Relaxed structures from a DFT study of Cr on Ga's site at the As core of the 90° Shockley partial in GaAs (F-43m)

They can include metastable forms and reference structures, such as a clean host or a free molecule. Learned potentials proposed many of the starting structures, and made any amorphous part.

The defect in the dipole's cell (As288CrGa287, net moment 3 μB), relaxed in r2SCAN:
576
Lattice="19.6274 -19.6999 0.0151 21.968 19.6999 -0.0305 0 0 16.0337" pbc="T T T"
As 20.428 -16.83 0.011
As 15.676 -13.535 0.01
Ga 18 -12.715 0.009
As 10.98 -10.251 0.022
As 17.969 -10.255 0.005
As 20.333 -6.972 0.004
As 27.207 -6.988 0.001
Ga 29.51 -6.202 0.02
Ga 8.599 -6.113 0.017
Ga 22.65 -6.147 0
As 36.228 -3.799 -0.011
As 8.506 -3.657 0.017
As 22.77 -3.687 0.001
As 29.566 -3.743 0.013
Ga 3.811 -2.865 0.014
Ga 18.197 -2.869 0
As 18.538 -0.424 -0.001
Ga 1.104 0.413 0.022
As 35.442 2.824 0.003
As 21.141 2.876 -0.003
As 14.358 2.997 -0.01
Ga 16.64 3.748 -0.001
Ga 23.471 3.713 -0.005
Ga 37.754 3.708 -0.013
As 30.598 6.108 0.032
As 16.708 6.183 0.005
As 23.581 6.167 -0.002
Ga 19.001 6.99 -0.002
Ga 25.91 6.98 0.002
Ga 32.935 6.96 0.001
As 12.13 9.407 -0.013
As 19.022 9.436 0.003
As 25.947 9.44 -0.001
Ga 14.426 10.2 0.026
Ga 21.318 10.265 -0.006
Ga 28.273 10.265 0.011
As 21.281 12.719 -0.01
As 28.249 12.728 -0.006
Ga 16.688 13.459 -0.009
Ga 23.584 13.544 -0.012
As 23.474 15.999 -0.022
Ga 18.849 16.795 -0.02
As 3.445 -0.415 0.077
Ga 7.907 0.398 0.057
Ga 30.584 3.622 0.086
As 14.404 12.639 0.068
Ga 31.875 -3.018 0.216
Ga 13.89 0.614 0.268
As 32.43 -0.628 0.726
Ga 11.644 0.606 1.302
As 34.723 -0.619 1.743
As 12.246 -3.568 1.85
Ga 12.188 -6.05 1.94
As 28.792 -0.474 1.949
Ga 24.329 0.43 1.932
As 10.967 2.928 1.894
Ga 8.697 7.01 1.943
As 16.98 -16.818 2.011
Ga 19.285 -15.987 2.015
As 19.168 -13.535 2.012
As 26.037 -13.503 1.985
Ga 14.471 -12.745 2.016
Ga 21.472 -12.713 2.006
As 14.468 -10.262 2.009
As 21.437 -10.258 2
As 28.298 -10.258 1.986
Ga 30.61 -9.512 2
Ga 9.818 -9.385 2.03
Ga 16.804 -9.435 2.012
Ga 23.739 -9.43 2.003
As 30.608 -7.084 2.008
As 16.847 -6.967 2.017
As 23.772 -6.978 2.004
As 9.835 -6.894 2.015
Ga 19.183 -6.152 2.01
Ga 26.077 -6.173 2.001
As 5.026 -3.667 2.026
As 19.312 -3.691 2.016
As 26.169 -3.715 1.998
Ga 35.107 -3.038 2.008
Ga 21.647 -2.854 2.001
Ga 28.472 -2.932 2.013
Ga 14.691 -2.814 1.976
As 21.975 -0.406 1.984
Ga 17.502 0.409 2.03
Ga 39.271 0.43 1.971
As 4.232 2.877 1.996
As 17.716 2.867 2.003
As 24.636 2.877 1.987
Ga 34.154 3.575 2.008
Ga 20.017 3.701 2.004
Ga 27.008 3.674 1.998
Ga 6.487 3.755 1.958
Ga 13.21 3.815 1.968
As 27.087 6.143 2.001
As 34.099 6.075 1.995
As 13.267 6.234 2.001
As 20.126 6.155 2.003
Ga 29.434 6.948 2.042
Ga 15.571 6.98 2.01
Ga 22.433 6.99 2.003
As 15.578 9.416 2.026
As 22.471 9.447 2.001
As 29.464 9.435 2.014
Ga 17.868 10.237 2.008
Ga 24.786 10.274 2.001
As 17.832 12.685 2.007
As 24.763 12.734 1.995
Ga 20.116 13.522 1.996
Ga 27.082 13.572 2.001
As 20.005 15.975 1.984
Ga 22.284 16.815 1.981
As 21.956 19.271 1.986
Ga 32.892 -6.307 2.115
Ga 7.347 -2.789 2.063
As 15.213 -0.403 2.058
Ga 4.645 0.427 2.063
As 31.707 2.773 2.138
As 32.856 -3.875 2.24
As 7.029 -0.336 2.202
Ga 31.035 0.398 2.454
As 11.756 -0.362 3.632
Ga 11.197 -2.751 3.912
As 38.074 -0.432 3.914
Ga 27.647 0.408 3.903
Ga 35.692 0.415 3.879
Ga 9.854 3.8 3.922
As 9.839 6.233 3.941
As 20.437 -16.825 4.018
Ga 22.728 -15.992 4.021
As 15.675 -13.544 4.015
As 22.614 -13.541 4.014
Ga 17.999 -12.72 4.014
Ga 24.905 -12.72 4.007
As 10.983 -10.26 4.026
As 17.971 -10.261 4.013
As 24.859 -10.273 4.008
Ga 27.156 -9.478 3.997
Ga 13.307 -9.387 4.005
Ga 20.287 -9.438 4.011
As 20.332 -6.981 4.01
As 27.16 -7.044 4.005
As 13.33 -6.898 3.983
Ga 29.469 -6.336 4.011
Ga 22.645 -6.152 4.007
Ga 15.688 -6.111 4.02
Ga 8.679 -5.998 4.027
As 29.462 -3.92 4.001
As 36.237 -3.771 4.032
As 22.764 -3.696 4.002
As 15.784 -3.645 4.029
As 8.703 -3.491 4.03
Ga 3.786 -2.875 4.019
Ga 25.077 -2.873 3.998
Ga 18.166 -2.849 4.017
As 3.443 -0.419 4.018
As 25.349 -0.419 3.973
Ga 1.125 0.421 3.995
Ga 14.056 0.39 4.047
Ga 20.874 0.423 4.022
As 28.148 2.831 4.024
As 14.284 2.865 3.956
As 21.154 2.874 4.003
As 35.414 2.857 3.996
As 7.568 3.001 3.989
Ga 16.578 3.679 4.001
Ga 23.485 3.706 3.995
Ga 37.753 3.699 3.978
As 16.679 6.135 4.011
As 23.594 6.167 4
Ga 32.94 6.947 4.008
Ga 12.131 7.013 4.002
Ga 18.977 6.961 4.006
Ga 25.924 6.991 4.001
As 12.123 9.44 4.009
As 19.009 9.412 4.007
As 25.97 9.461 4.001
Ga 14.434 10.189 4.038
Ga 21.307 10.251 4.005
Ga 28.301 10.305 4.01
As 21.272 12.706 4
As 28.31 12.789 3.999
Ga 16.689 13.478 4.019
Ga 23.574 13.533 3.996
As 23.457 15.987 3.987
Ga 18.851 16.816 3.98
As 18.527 -0.406 4.075
Ga 30.569 3.614 4.133
As 30.595 6.1 4.073
As 14.423 12.619 4.078
Ga 31.671 -3.045 4.243
Ga 8.068 0.611 4.287
As 31.156 -0.64 4.77
Ga 10.308 0.599 5.325
As 28.853 -0.621 5.762
As 34.776 -0.482 5.926
Ga 39.249 0.418 5.928
As 10.937 2.922 5.904
As 16.957 -16.826 6.016
Ga 19.27 -15.998 6.02
As 19.158 -13.543 6.022
As 26.035 -13.5 6.028
Ga 14.508 -12.702 6.019
Ga 21.465 -12.722 6.023
As 21.429 -10.265 6.025
As 28.301 -10.26 6.004
As 14.486 -10.235 6.006
Ga 30.605 -9.487 6.03
Ga 9.819 -9.39 6.029
Ga 16.819 -9.426 6.017
Ga 23.731 -9.441 6.013
As 30.606 -7.057 6.037
As 16.861 -6.967 6.011
As 23.758 -6.991 6.013
As 9.834 -6.899 6.029
Ga 19.193 -6.152 6.014
Ga 26.063 -6.202 6.01
Ga 12.184 -6.052 6.01
As 26.13 -3.755 6.011
As 5.001 -3.698 6.014
As 19.323 -3.696 6.008
As 12.234 -3.566 6.006
Ga 28.428 -3.026 5.985
Ga 21.657 -2.861 6.009
Ga 35.08 -2.947 6.018
Ga 7.308 -2.809 6.014
As 21.991 -0.414 6.017
Ga 24.308 0.442 5.997
As 4.228 2.883 6.016
As 17.695 2.863 6.011
As 24.62 2.887 6.008
Ga 13.229 3.708 5.969
Ga 20.011 3.689 6.003
Ga 26.975 3.702 6.001
Ga 34.233 3.691 6.037
Ga 6.494 3.758 6.02
As 20.121 6.148 6.008
As 13.253 6.158 5.99
As 27.076 6.163 6.013
As 34.153 6.154 6.011
Ga 8.703 7.001 5.964
Ga 15.551 6.954 6.017
Ga 22.432 6.978 6.004
Ga 29.419 6.977 6.048
As 15.572 9.396 6.038
As 22.468 9.436 6.006
As 29.457 9.453 6.022
Ga 17.866 10.218 6.011
Ga 24.783 10.259 6.004
As 17.84 12.663 6.01
As 24.753 12.718 5.999
Ga 20.117 13.527 6.002
Ga 27.069 13.549 5.997
As 20.006 15.985 5.989
Ga 22.288 16.825 5.989
As 21.973 19.284 5.964
Ga 32.9 -6.295 6.091
Ga 14.647 -2.786 6.058
As 6.748 -0.399 6.094
Ga 4.468 0.418 6.056
Ga 17.327 0.417 6.071
As 32.869 -3.86 6.172
As 14.935 -0.336 6.198
As 31.907 2.824 6.152
Ga 32.551 0.442 6.46
As 10.198 -0.388 7.635
Ga 10.818 -2.774 7.912
As 25.51 -0.416 7.938
Ga 27.902 0.421 7.897
Ga 35.929 0.389 7.882
Ga 9.87 3.769 7.925
As 20.428 -16.83 8.026
Ga 22.716 -15.99 8.032
As 15.676 -13.534 8.027
As 22.611 -13.529 8.034
Ga 17.999 -12.715 8.03
Ga 24.896 -12.674 8.022
As 10.98 -10.251 8.037
As 17.969 -10.254 8.027
As 24.867 -10.229 8.025
Ga 13.315 -9.416 8.013
Ga 20.288 -9.432 8.039
Ga 27.176 -9.436 8.009
As 20.333 -6.972 8.024
As 27.207 -6.988 8.014
As 13.366 -6.944 7.994
Ga 29.51 -6.202 8.034
Ga 8.599 -6.113 8.034
Ga 15.722 -6.149 8.028
Ga 22.65 -6.147 8.021
As 36.228 -3.8 8.003
As 8.506 -3.657 8.033
As 15.84 -3.691 8.015
As 22.77 -3.686 8.017
As 29.566 -3.744 8.027
Ga 3.811 -2.865 8.031
Ga 18.197 -2.87 8.017
Ga 25.089 -2.858 8.011
As 18.538 -0.424 8.018
As 38.224 -0.441 7.964
Ga 1.104 0.413 8.038
Ga 20.856 0.428 7.998
As 35.442 2.824 8.02
As 7.626 2.88 7.999
As 21.141 2.876 8.011
As 28.184 2.86 7.982
As 14.358 2.997 8.007
Ga 16.64 3.748 8.016
Ga 23.471 3.713 8.009
Ga 37.755 3.708 8.005
As 30.598 6.108 8.046
As 9.836 6.203 7.962
As 16.709 6.183 8.022
As 23.581 6.167 8.014
Ga 12.135 6.975 7.992
Ga 19.001 6.99 8.014
Ga 25.91 6.98 8.018
Ga 32.935 6.96 8.014
As 12.13 9.406 8.003
As 19.022 9.437 8.019
As 25.947 9.44 8.015
Ga 14.427 10.2 8.042
Ga 21.319 10.265 8.01
Ga 28.273 10.265 8.027
As 21.281 12.719 8.007
As 28.249 12.728 8.011
Ga 16.688 13.459 8.007
Ga 23.584 13.544 8.004
As 23.474 15.999 7.995
Ga 18.849 16.795 7.996
As 3.445 -0.415 8.094
Ga 7.907 0.398 8.074
Ga 30.584 3.623 8.1
As 14.404 12.639 8.084
Ga 31.874 -3.019 8.231
Ga 13.89 0.614 8.286
As 32.43 -0.629 8.74
Ga 11.644 0.606 9.318
As 34.723 -0.624 9.755
As 12.246 -3.568 9.868
Ga 24.331 0.435 9.947
As 10.968 2.928 9.911
As 16.976 -16.824 10.028
Ga 19.283 -15.993 10.03
As 19.159 -13.545 10.031
As 26.039 -13.504 10.007
Ga 14.463 -12.753 10.031
Ga 21.456 -12.695 10.039
As 14.46 -10.269 10.025
As 28.303 -10.259 10.006
Ga 16.803 -9.459 10.044
Ga 30.613 -9.512 10.017
Ga 9.818 -9.385 10.046
Ga 23.722 -9.42 10.034
As 30.607 -7.084 10.024
As 16.866 -6.982 10.047
As 23.783 -6.966 10.023
As 9.834 -6.894 10.033
Ga 19.207 -6.152 10.043
Ga 26.085 -6.168 10.014
Ga 12.186 -6.05 9.961
As 5.026 -3.668 10.043
As 19.316 -3.687 10.035
As 26.175 -3.71 10.014
Ga 35.107 -3.042 10.023
Ga 28.477 -2.929 10.028
Ga 14.691 -2.812 9.997
Ga 21.651 -2.845 10.016
As 28.795 -0.471 9.965
As 21.976 -0.399 9.998
Ga 17.503 0.41 10.048
Ga 39.269 0.425 9.987
As 4.234 2.874 10.017
As 17.717 2.868 10.02
As 24.637 2.88 10.002
Ga 34.15 3.571 10.023
Ga 20.018 3.7 10.02
Ga 27.009 3.676 10.013
Ga 6.488 3.755 9.977
Ga 13.211 3.816 9.985
As 27.087 6.144 10.016
As 34.092 6.072 10.009
As 13.267 6.235 10.017
As 20.126 6.155 10.019
Ga 8.698 7.009 9.961
Ga 15.572 6.98 10.026
Ga 22.434 6.989 10.019
As 15.579 9.416 10.042
As 22.471 9.447 10.017
As 29.463 9.435 10.031
Ga 17.868 10.238 10.024
Ga 24.786 10.274 10.018
As 17.831 12.685 10.023
As 24.762 12.734 10.012
Ga 20.116 13.522 10.013
Ga 27.081 13.571 10.018
As 20.004 15.975 10
Ga 22.284 16.815 9.997
As 21.955 19.27 10.002
As 21.413 -10.234 10.078
Ga 32.891 -6.307 10.131
Ga 7.347 -2.79 10.08
As 15.214 -0.402 10.077
Ga 4.646 0.424 10.082
Ga 29.435 6.948 10.057
As 7.029 -0.337 10.219
As 31.705 2.774 10.153
As 32.855 -3.876 10.255
Ga 31.038 0.398 10.469
As 11.756 -0.362 11.649
Ga 11.196 -2.751 11.929
As 38.071 -0.434 11.93
Ga 27.657 0.419 11.92
Ga 35.682 0.4 11.895
Ga 9.856 3.8 11.939
As 20.436 -16.827 12.034
Ga 22.726 -15.992 12.038
As 15.633 -13.59 12.032
As 22.609 -13.541 12.031
Ga 17.946 -12.79 12.031
Ga 24.9 -12.717 12.024
As 17.951 -10.363 12.029
As 10.981 -10.26 12.043
As 24.861 -10.269 12.024
Ga 27.157 -9.477 12.014
Ga 13.306 -9.389 12.022
Cr 20.19 -9.369 12.028
As 27.162 -7.042 12.022
As 13.333 -6.9 11.999
As 20.439 -6.939 12.026
Ga 29.471 -6.335 12.028
Ga 15.695 -6.117 12.037
Ga 22.703 -6.075 12.024
Ga 8.677 -5.998 12.044
As 29.464 -3.918 12.017
As 36.236 -3.772 12.048
As 15.786 -3.648 12.046
As 22.795 -3.639 12.019
As 8.702 -3.491 12.047
Ga 3.785 -2.877 12.035
Ga 18.167 -2.848 12.034
Ga 25.104 -2.843 12.015
As 3.441 -0.422 12.034
As 25.361 -0.398 11.99
Ga 1.124 0.419 12.011
Ga 20.875 0.425 12.039
As 28.152 2.839 12.041
As 35.395 2.837 12.012
As 14.284 2.867 11.973
As 21.155 2.876 12.02
As 7.571 2.998 12.006
Ga 16.579 3.681 12.018
Ga 23.486 3.707 12.012
Ga 37.731 3.665 11.995
As 16.679 6.136 12.028
As 9.842 6.232 11.957
As 23.595 6.168 12.017
Ga 32.938 6.947 12.025
Ga 12.133 7.013 12.019
Ga 18.978 6.96 12.022
Ga 25.925 6.992 12.018
As 12.126 9.441 12.026
As 19.009 9.412 12.023
As 25.97 9.461 12.017
Ga 21.306 10.25 12.022
Ga 28.301 10.305 12.027
As 21.272 12.706 12.017
As 28.309 12.788 12.016
Ga 16.688 13.478 12.035
Ga 23.573 13.532 12.013
As 23.456 15.986 12.003
Ga 18.85 16.815 11.997
As 18.528 -0.405 12.092
Ga 14.056 0.393 12.063
Ga 30.571 3.616 12.149
As 30.595 6.102 12.09
Ga 14.436 10.19 12.054
As 14.422 12.619 12.095
Ga 31.673 -3.045 12.259
Ga 8.069 0.609 12.304
As 31.159 -0.64 12.785
Ga 10.308 0.598 13.342
As 28.857 -0.618 13.778
As 34.775 -0.488 13.948
Ga 39.247 0.413 13.946
As 10.938 2.922 13.921
As 16.954 -16.833 14.033
Ga 19.268 -16.005 14.039
As 19.149 -13.554 14.036
As 26.038 -13.502 14.04
Ga 14.5 -12.71 14.037
Ga 21.449 -12.705 14.025
As 28.305 -10.261 14.017
As 14.479 -10.241 14.023
As 21.404 -10.243 13.98
Ga 30.607 -9.487 14.047
Ga 9.818 -9.39 14.047
Ga 16.819 -9.45 14.018
Ga 23.713 -9.431 14.016
As 16.88 -6.982 14.014
As 23.769 -6.979 14.028
As 9.833 -6.899 14.045
Ga 19.217 -6.152 14.014
Ga 26.071 -6.198 14.031
Ga 12.182 -6.053 14.023
As 5.001 -3.698 14.031
As 19.326 -3.693 14.024
As 26.136 -3.75 14.028
As 12.234 -3.566 14.021
Ga 28.433 -3.023 14.004
Ga 35.079 -2.95 14.037
Ga 21.661 -2.852 14.028
Ga 7.308 -2.81 14.03
As 21.991 -0.406 14.037
Ga 24.309 0.446 14.016
As 4.23 2.879 14.029
As 17.696 2.864 14.028
As 24.621 2.89 14.026
Ga 13.229 3.709 13.986
Ga 20.012 3.689 14.021
Ga 26.976 3.704 14.019
Ga 6.495 3.757 14.035
As 20.121 6.148 14.026
As 34.146 6.15 14.03
As 13.254 6.159 14.007
As 27.076 6.164 14.031
Ga 8.704 7 13.979
Ga 15.551 6.954 14.034
Ga 22.432 6.978 14.021
As 22.468 9.435 14.023
As 29.457 9.453 14.039
Ga 17.866 10.218 14.028
Ga 24.783 10.259 14.022
As 17.839 12.664 14.027
As 24.752 12.717 14.016
Ga 20.116 13.527 14.019
Ga 27.068 13.548 14.014
As 20.005 15.985 14.006
Ga 22.288 16.824 14.006
As 21.973 19.283 13.982
As 30.604 -7.056 14.055
Ga 32.899 -6.296 14.109
Ga 14.647 -2.784 14.071
As 6.748 -0.4 14.11
Ga 4.468 0.415 14.071
Ga 17.327 0.418 14.088
Ga 34.229 3.687 14.056
Ga 29.42 6.977 14.066
As 15.572 9.397 14.055
As 32.867 -3.862 14.19
As 14.934 -0.334 14.213
As 31.903 2.822 14.171
Ga 32.551 0.44 14.478
As 10.198 -0.388 15.652
Ga 10.818 -2.775 15.928
Ga 27.902 0.421 15.914
Ga 35.93 0.389 15.9
Ga 9.87 3.769 15.941
Ga 22.716 -15.991 16.039
As 22.611 -13.529 16.031
Ga 24.896 -12.674 16.028
As 24.867 -10.23 16.024
Ga 13.315 -9.416 16.032
Ga 20.289 -9.432 16.023
Ga 27.176 -9.436 16.018
As 13.366 -6.944 16.003
Ga 15.722 -6.149 16.022
As 15.84 -3.691 16.025
Ga 25.089 -2.859 16.026
As 25.51 -0.417 15.956
As 38.224 -0.441 15.984
Ga 20.856 0.428 16.019
As 7.626 2.88 16.015
As 28.184 2.86 16
As 9.836 6.203 15.978
Ga 12.135 6.975 16.009
